Relaxed structures from a DFT study of CH2CCH adsorbed on Si-terminated MnP-type RhSi(011) (axes b < a < c)

They can include metastable forms and reference structures, such as a clean host or a free molecule. Learned potentials proposed many of the starting structures, and made any amorphous part.

A slab (C3H3Rh48Si48), relaxed in rev-vdW-DF2 with the first 48 atoms held:
102
Lattice="13.2151 0 0 -5.5688 11.9845 0 0 0 22.5" pbc="T T F"
Si 12.645 1.027 6
Si 5.431 1.414 6
Si 7.949 4.023 6
Si 0.735 4.41 6
Si 3.253 7.019 6
Si 9.255 7.406 6
Si -1.443 10.016 6
Si 4.559 10.403 6
Rh 10.353 0.718 6.726
Rh 1.421 2.201 6.726
Rh 5.657 3.714 6.726
Rh 9.94 5.197 6.726
Rh 0.961 6.71 6.726
Rh 5.244 8.194 6.726
Rh -3.735 9.707 6.726
Rh 0.548 11.19 6.726
Rh 3.475 0.243 6.992
Rh 7.711 1.756 6.992
Rh -1.221 3.239 6.992
Rh 3.015 4.752 6.992
Rh 7.298 6.235 6.992
Rh -1.681 7.748 6.992
Rh 2.602 9.231 6.992
Rh 6.838 10.744 6.992
Si 3.701 2.543 7.718
Si 9.702 2.93 7.718
Si -0.995 5.539 7.718
Si 5.006 5.926 7.718
Si 7.524 8.535 7.718
Si 0.31 8.922 7.718
Si 2.828 11.531 7.718
Si -4.386 11.918 7.718
Si 0.161 2.173 8.795
Si 6.162 2.559 8.795
Si 8.68 5.169 8.795
Si 1.466 5.556 8.795
Si 3.984 8.165 8.795
Si -3.23 8.552 8.795
Si -0.712 11.161 8.795
Si 5.289 11.548 8.795
Rh 6.848 0.35 9.521
Rh 11.084 1.863 9.521
Rh 2.152 3.346 9.521
Rh 6.388 4.859 9.521
Rh -2.544 6.343 9.521
Rh 1.692 7.856 9.521
Rh 5.975 9.339 9.521
Rh -3.004 10.852 9.521
Rh 4.221 1.394 9.737
Rh 3.745 5.916 9.731
Rh 8.045 7.383 9.734
Rh -0.952 8.917 9.723
Rh 3.348 10.382 9.729
Rh 7.568 11.912 9.735
Rh 8.459 2.948 9.76
Rh -0.474 4.383 9.758
Si 9.118 0.719 10.456
Si 1.924 1.083 10.481
Si 4.426 3.705 10.473
Si 10.465 4.093 10.506
Si -0.281 6.715 10.452
Si 5.758 7.063 10.485
Si 8.249 9.696 10.475
Si 1.054 10.07 10.483
Si 4.733 9.399 11.644
Si 5.594 0.446 11.663
Si 11.646 0.799 11.673
Si 0.893 3.436 11.655
Si 7.006 3.77 11.67
Si 9.445 6.41 11.662
Si 2.309 6.785 11.665
Si -2.4 9.79 11.656
Rh 7.684 1.537 12.245
Rh 2.992 4.565 12.243
Rh -1.695 7.593 12.23
Rh 6.816 10.556 12.245
Rh 3.294 0.164 12.268
Rh -1.408 3.143 12.324
Rh 7.143 6.138 12.271
Rh 2.424 9.135 12.262
Rh 0.294 5.618 12.435
Rh 4.108 11.555 12.42
Rh 0.686 1.15 12.492
Rh 4.993 2.63 12.489
Rh 9.221 4.071 12.518
Rh 4.537 7.135 12.504
Rh 8.829 8.614 12.485
Rh -0.172 10.148 12.495
Si 2.688 2.335 13.04
Si 5.23 4.927 13.038
Si 0.522 7.92 13.038
Si 6.535 8.322 13.044
Si -4.176 10.922 13.037
Si 1.814 11.316 13.064
Si -1.972 5.469 13.178
Si 9.831 1.771 13.258
C 11.014 3.246 14.264
C 10.379 4.501 14.472
H 11.515 1.275 15.045
C 10.712 2.017 14.986
H 9.782 4.731 15.362
H 10.1 2.099 15.896

A slab (C3H3Rh48Si48), relaxed in rev-vdW-DF2 with the first 48 atoms held:
102
Lattice="13.2151 0 0 -5.5688 11.9845 0 0 0 22.5" pbc="T T F"
Si 12.645 1.027 6
Si 5.431 1.414 6
Si 7.949 4.023 6
Si 0.735 4.41 6
Si 3.253 7.019 6
Si 9.255 7.406 6
Si -1.443 10.016 6
Si 4.559 10.403 6
Rh 10.353 0.718 6.726
Rh 1.421 2.201 6.726
Rh 5.657 3.714 6.726
Rh 9.94 5.197 6.726
Rh 0.961 6.71 6.726
Rh 5.244 8.194 6.726
Rh -3.735 9.707 6.726
Rh 0.548 11.19 6.726
Rh 3.475 0.243 6.992
Rh 7.711 1.756 6.992
Rh -1.221 3.239 6.992
Rh 3.015 4.752 6.992
Rh 7.298 6.235 6.992
Rh -1.681 7.748 6.992
Rh 2.602 9.231 6.992
Rh 6.838 10.744 6.992
Si 3.701 2.543 7.718
Si 9.702 2.93 7.718
Si -0.995 5.539 7.718
Si 5.006 5.926 7.718
Si 7.524 8.535 7.718
Si 0.31 8.922 7.718
Si 2.828 11.531 7.718
Si -4.386 11.918 7.718
Si 0.161 2.173 8.795
Si 6.162 2.559 8.795
Si 8.68 5.169 8.795
Si 1.466 5.556 8.795
Si 3.984 8.165 8.795
Si -3.23 8.552 8.795
Si -0.712 11.161 8.795
Si 5.289 11.548 8.795
Rh 6.848 0.35 9.521
Rh 11.084 1.863 9.521
Rh 2.152 3.346 9.521
Rh 6.388 4.859 9.521
Rh -2.544 6.343 9.521
Rh 1.692 7.856 9.521
Rh 5.975 9.339 9.521
Rh -3.004 10.852 9.521
Rh 4.222 1.395 9.731
Rh 8.451 2.928 9.743
Rh 3.743 5.915 9.727
Rh 8.047 7.383 9.731
Rh -0.954 8.92 9.742
Rh 3.349 10.38 9.733
Rh 7.567 11.909 9.732
Rh -0.447 4.42 9.784
Si 9.127 0.707 10.484
Si 1.93 1.073 10.473
Si 4.426 3.701 10.479
Si 10.471 4.063 10.507
Si -0.254 6.74 10.451
Si 5.747 7.076 10.473
Si 8.249 9.693 10.472
Si 1.07 10.064 10.474
Si 5.616 0.457 11.664
Si 11.686 0.789 11.671
Si 0.894 3.396 11.669
Si 6.989 3.771 11.657
Si 9.448 6.402 11.663
Si 2.253 6.784 11.664
Si 4.728 9.438 11.663
Si -2.395 9.751 11.65
Rh 3.313 0.145 12.247
Rh 2.998 4.555 12.238
Rh 7.126 6.147 12.247
Rh -1.706 7.525 12.211
Rh 7.705 1.566 12.263
Rh -1.417 3.123 12.317
Rh 2.432 9.137 12.268
Rh 6.832 10.55 12.254
Rh 0.26 5.532 12.434
Rh 0.711 1.135 12.497
Rh 5.004 2.628 12.505
Rh 9.205 4.142 12.488
Rh 4.514 7.143 12.484
Rh 8.832 8.602 12.48
Rh -0.177 10.133 12.461
Rh 4.129 11.606 12.494
Si 2.712 2.312 13.037
Si 5.225 4.939 13.027
Si 6.521 8.316 13.029
Si -4.154 10.905 13.033
Si 1.824 11.31 13.046
Si 9.925 1.917 13.083
Si 0.545 7.987 13.195
Si -2.059 5.255 13.269
C -1.549 6.707 14.291
C -0.048 6.654 14.376
C 0.679 5.521 14.744
H 1.766 5.569 14.833
H -2.118 7.321 14.995
H 0.182 4.675 15.229

A slab (C3H3Rh48Si48), relaxed in rev-vdW-DF2 with the first 48 atoms held:
102
Lattice="13.2151 0 0 -5.5688 11.9845 0 0 0 22.5" pbc="T T F"
Si 12.645 1.027 6
Si 5.431 1.414 6
Si 7.949 4.023 6
Si 0.735 4.41 6
Si 3.253 7.019 6
Si 9.255 7.406 6
Si -1.443 10.016 6
Si 4.559 10.403 6
Rh 10.353 0.718 6.726
Rh 1.421 2.201 6.726
Rh 5.657 3.714 6.726
Rh 9.94 5.197 6.726
Rh 0.961 6.71 6.726
Rh 5.244 8.194 6.726
Rh -3.735 9.707 6.726
Rh 0.548 11.19 6.726
Rh 3.475 0.243 6.992
Rh 7.711 1.756 6.992
Rh -1.221 3.239 6.992
Rh 3.015 4.752 6.992
Rh 7.298 6.235 6.992
Rh -1.681 7.748 6.992
Rh 2.602 9.231 6.992
Rh 6.838 10.744 6.992
Si 3.701 2.543 7.718
Si 9.702 2.93 7.718
Si -0.995 5.539 7.718
Si 5.006 5.926 7.718
Si 7.524 8.535 7.718
Si 0.31 8.922 7.718
Si 2.828 11.531 7.718
Si -4.386 11.918 7.718
Si 0.161 2.173 8.795
Si 6.162 2.559 8.795
Si 8.68 5.169 8.795
Si 1.466 5.556 8.795
Si 3.984 8.165 8.795
Si -3.23 8.552 8.795
Si -0.712 11.161 8.795
Si 5.289 11.548 8.795
Rh 6.848 0.35 9.521
Rh 11.084 1.863 9.521
Rh 2.152 3.346 9.521
Rh 6.388 4.859 9.521
Rh -2.544 6.343 9.521
Rh 1.692 7.856 9.521
Rh 5.975 9.339 9.521
Rh -3.004 10.852 9.521
Rh 4.223 1.396 9.738
Rh 8.449 2.926 9.745
Rh 3.744 5.915 9.731
Rh 8.05 7.389 9.739
Rh 3.351 10.382 9.735
Rh 7.569 11.907 9.735
Rh -0.454 4.412 9.756
Rh -0.956 8.912 9.764
Si -0.259 6.73 10.45
Si 9.123 0.707 10.486
Si 1.938 1.073 10.483
Si 4.424 3.705 10.483
Si 10.461 4.075 10.476
Si 5.75 7.073 10.48
Si 8.248 9.699 10.472
Si 1.079 10.062 10.48
Si 0.914 3.412 11.65
Si -2.388 9.795 11.64
Si 5.623 0.462 11.674
Si 11.703 0.763 11.665
Si 6.99 3.775 11.661
Si 9.452 6.397 11.651
Si 2.278 6.796 11.67
Si 4.745 9.44 11.663
Rh -1.4 3.117 12.242
Rh 3.326 0.155 12.279
Rh 7.71 1.57 12.273
Rh 2.992 4.574 12.255
Rh 7.137 6.143 12.258
Rh -1.743 7.573 12.285
Rh 2.457 9.141 12.277
Rh 6.841 10.548 12.268
Rh 0.258 5.575 12.403
Rh 0.722 1.143 12.501
Rh 5.003 2.636 12.505
Rh 9.22 4.139 12.481
Rh 4.53 7.147 12.496
Rh 8.835 8.609 12.476
Rh -0.156 10.127 12.465
Rh 4.14 11.609 12.499
Si 2.71 2.335 13.047
Si 5.229 4.941 13.039
Si 6.532 8.315 13.04
Si -4.152 10.922 13.04
Si 9.939 1.918 13.062
Si 1.833 11.312 13.054
Si 0.61 7.968 13.215
Si -2.016 5.173 13.256
C -1.466 6.619 14.321
C 0.029 6.611 14.332
C -2.245 7.774 14.511
H -3.328 7.667 14.639
H -1.802 8.675 14.947
H 0.57 6.028 15.086

A slab (C3H3Rh48Si48), relaxed in rev-vdW-DF2 with the first 48 atoms held:
102
Lattice="13.2151 0 0 -5.5688 11.9845 0 0 0 22.5" pbc="T T F"
Si 12.645 1.027 6
Si 5.431 1.414 6
Si 7.949 4.023 6
Si 0.735 4.41 6
Si 3.253 7.019 6
Si 9.255 7.406 6
Si -1.443 10.016 6
Si 4.559 10.403 6
Rh 10.353 0.718 6.726
Rh 1.421 2.201 6.726
Rh 5.657 3.714 6.726
Rh 9.94 5.197 6.726
Rh 0.961 6.71 6.726
Rh 5.244 8.194 6.726
Rh -3.735 9.707 6.726
Rh 0.548 11.19 6.726
Rh 3.475 0.243 6.992
Rh 7.711 1.756 6.992
Rh -1.221 3.239 6.992
Rh 3.015 4.752 6.992
Rh 7.298 6.235 6.992
Rh -1.681 7.748 6.992
Rh 2.602 9.231 6.992
Rh 6.838 10.744 6.992
Si 3.701 2.543 7.718
Si 9.702 2.93 7.718
Si -0.995 5.539 7.718
Si 5.006 5.926 7.718
Si 7.524 8.535 7.718
Si 0.31 8.922 7.718
Si 2.828 11.531 7.718
Si -4.386 11.918 7.718
Si 0.161 2.173 8.795
Si 6.162 2.559 8.795
Si 8.68 5.169 8.795
Si 1.466 5.556 8.795
Si 3.984 8.165 8.795
Si -3.23 8.552 8.795
Si -0.712 11.161 8.795
Si 5.289 11.548 8.795
Rh 6.848 0.35 9.521
Rh 11.084 1.863 9.521
Rh 2.152 3.346 9.521
Rh 6.388 4.859 9.521
Rh -2.544 6.343 9.521
Rh 1.692 7.856 9.521
Rh 5.975 9.339 9.521
Rh -3.004 10.852 9.521
Rh 4.222 1.391 9.734
Rh 8.44 2.925 9.723
Rh -0.475 4.39 9.729
Rh 3.745 5.92 9.735
Rh 8.044 7.386 9.737
Rh 7.569 11.908 9.732
Rh -0.933 8.94 9.761
Rh 3.35 10.375 9.758
Si 9.111 0.723 10.451
Si 1.935 1.071 10.485
Si 4.426 3.704 10.475
Si 10.445 4.077 10.483
Si -0.274 6.711 10.457
Si 5.748 7.075 10.481
Si 8.249 9.698 10.473
Si 1.073 10.085 10.507
Si 0.91 3.407 11.644
Si 5.623 0.417 11.662
Si 11.701 0.793 11.665
Si 6.992 3.797 11.656
Si 9.417 6.439 11.663
Si 2.254 6.792 11.673
Si 4.716 9.429 11.655
Si -2.385 9.763 11.671
Rh 7.697 1.601 12.23
Rh 2.993 4.563 12.245
Rh -1.707 7.529 12.245
Rh 6.815 10.557 12.243
Rh 3.32 0.146 12.271
Rh -1.399 3.143 12.262
Rh 7.117 6.156 12.268
Rh 2.415 9.135 12.324
Rh 0.285 5.563 12.42
Rh 4.117 11.611 12.435
Rh 0.715 1.143 12.504
Rh 5.005 2.622 12.485
Rh 9.22 4.156 12.495
Rh 4.509 7.143 12.492
Rh 8.817 8.622 12.489
Rh -0.17 10.063 12.52
Si 9.915 1.928 13.038
Si 2.712 2.33 13.044
Si 5.216 4.93 13.036
Si 6.511 8.328 13.04
Si -4.161 10.919 13.038
Si -2.009 5.324 13.064
Si 1.852 11.461 13.178
Si 0.44 7.763 13.259
C 1.623 9.24 14.265
C 0.989 10.494 14.473
H 2.123 7.268 15.046
C 1.319 8.009 14.986
H 0.393 10.726 15.364
H 0.707 8.091 15.896

A slab (C3H3Rh48Si48), relaxed in rev-vdW-DF2 with the first 48 atoms held:
102
Lattice="13.2151 0 0 -5.5688 11.9845 0 0 0 22.5" pbc="T T F"
Si 12.645 1.027 6
Si 5.431 1.414 6
Si 7.949 4.023 6
Si 0.735 4.41 6
Si 3.253 7.019 6
Si 9.255 7.406 6
Si -1.443 10.016 6
Si 4.559 10.403 6
Rh 10.353 0.718 6.726
Rh 1.421 2.201 6.726
Rh 5.657 3.714 6.726
Rh 9.94 5.197 6.726
Rh 0.961 6.71 6.726
Rh 5.244 8.194 6.726
Rh -3.735 9.707 6.726
Rh 0.548 11.19 6.726
Rh 3.475 0.243 6.992
Rh 7.711 1.756 6.992
Rh -1.221 3.239 6.992
Rh 3.015 4.752 6.992
Rh 7.298 6.235 6.992
Rh -1.681 7.748 6.992
Rh 2.602 9.231 6.992
Rh 6.838 10.744 6.992
Si 3.701 2.543 7.718
Si 9.702 2.93 7.718
Si -0.995 5.539 7.718
Si 5.006 5.926 7.718
Si 7.524 8.535 7.718
Si 0.31 8.922 7.718
Si 2.828 11.531 7.718
Si -4.386 11.918 7.718
Si 0.161 2.173 8.795
Si 6.162 2.559 8.795
Si 8.68 5.169 8.795
Si 1.466 5.556 8.795
Si 3.984 8.165 8.795
Si -3.23 8.552 8.795
Si -0.712 11.161 8.795
Si 5.289 11.548 8.795
Rh 6.848 0.35 9.521
Rh 11.084 1.863 9.521
Rh 2.152 3.346 9.521
Rh 6.388 4.859 9.521
Rh -2.544 6.343 9.521
Rh 1.692 7.856 9.521
Rh 5.975 9.339 9.521
Rh -3.004 10.852 9.521
Rh 4.222 1.395 9.735
Rh 3.746 5.915 9.729
Rh 8.048 7.386 9.733
Rh -0.95 8.917 9.716
Rh 3.352 10.388 9.736
Rh 7.566 11.909 9.73
Rh 8.451 2.955 9.761
Rh -0.469 4.388 9.761
Si 9.107 0.721 10.476
Si 1.926 1.083 10.481
Si 4.423 3.704 10.477
Si 10.477 4.083 10.483
Si -0.272 6.713 10.457
Si 5.756 7.066 10.483
Si 8.252 9.696 10.473
Si 1.053 10.073 10.485
Si 4.74 9.415 11.649
Si 5.611 0.453 11.668
Si 11.674 0.799 11.653
Si 0.894 3.447 11.669
Si 6.988 3.757 11.678
Si 9.462 6.411 11.68
Si 2.312 6.79 11.665
Si -2.389 9.797 11.651
Rh -1.683 7.602 12.207
Rh 6.831 10.56 12.245
Rh 3.303 0.169 12.268
Rh 7.693 1.537 12.277
Rh -1.402 3.15 12.309
Rh 2.998 4.574 12.251
Rh 7.145 6.142 12.257
Rh 2.433 9.147 12.261
Rh 4.13 11.578 12.45
Rh 0.698 1.162 12.496
Rh 4.995 2.632 12.497
Rh 9.217 4.07 12.476
Rh 0.302 5.625 12.458
Rh 4.542 7.146 12.507
Rh 8.84 8.616 12.481
Rh -0.167 10.15 12.503
Si 2.694 2.342 13.044
Si 5.231 4.936 13.041
Si 0.532 7.928 13.04
Si 6.544 8.323 13.033
Si -4.164 10.927 13.034
Si 1.821 11.318 13.067
Si 9.87 1.797 13.221
Si -1.948 5.463 13.212
C 10.185 3.958 14.328
C 10.912 2.736 14.404
C 10.522 5.188 15.011
H 9.722 5.925 15.129
H 11.611 2.495 15.214
H -1.99 5.132 15.855
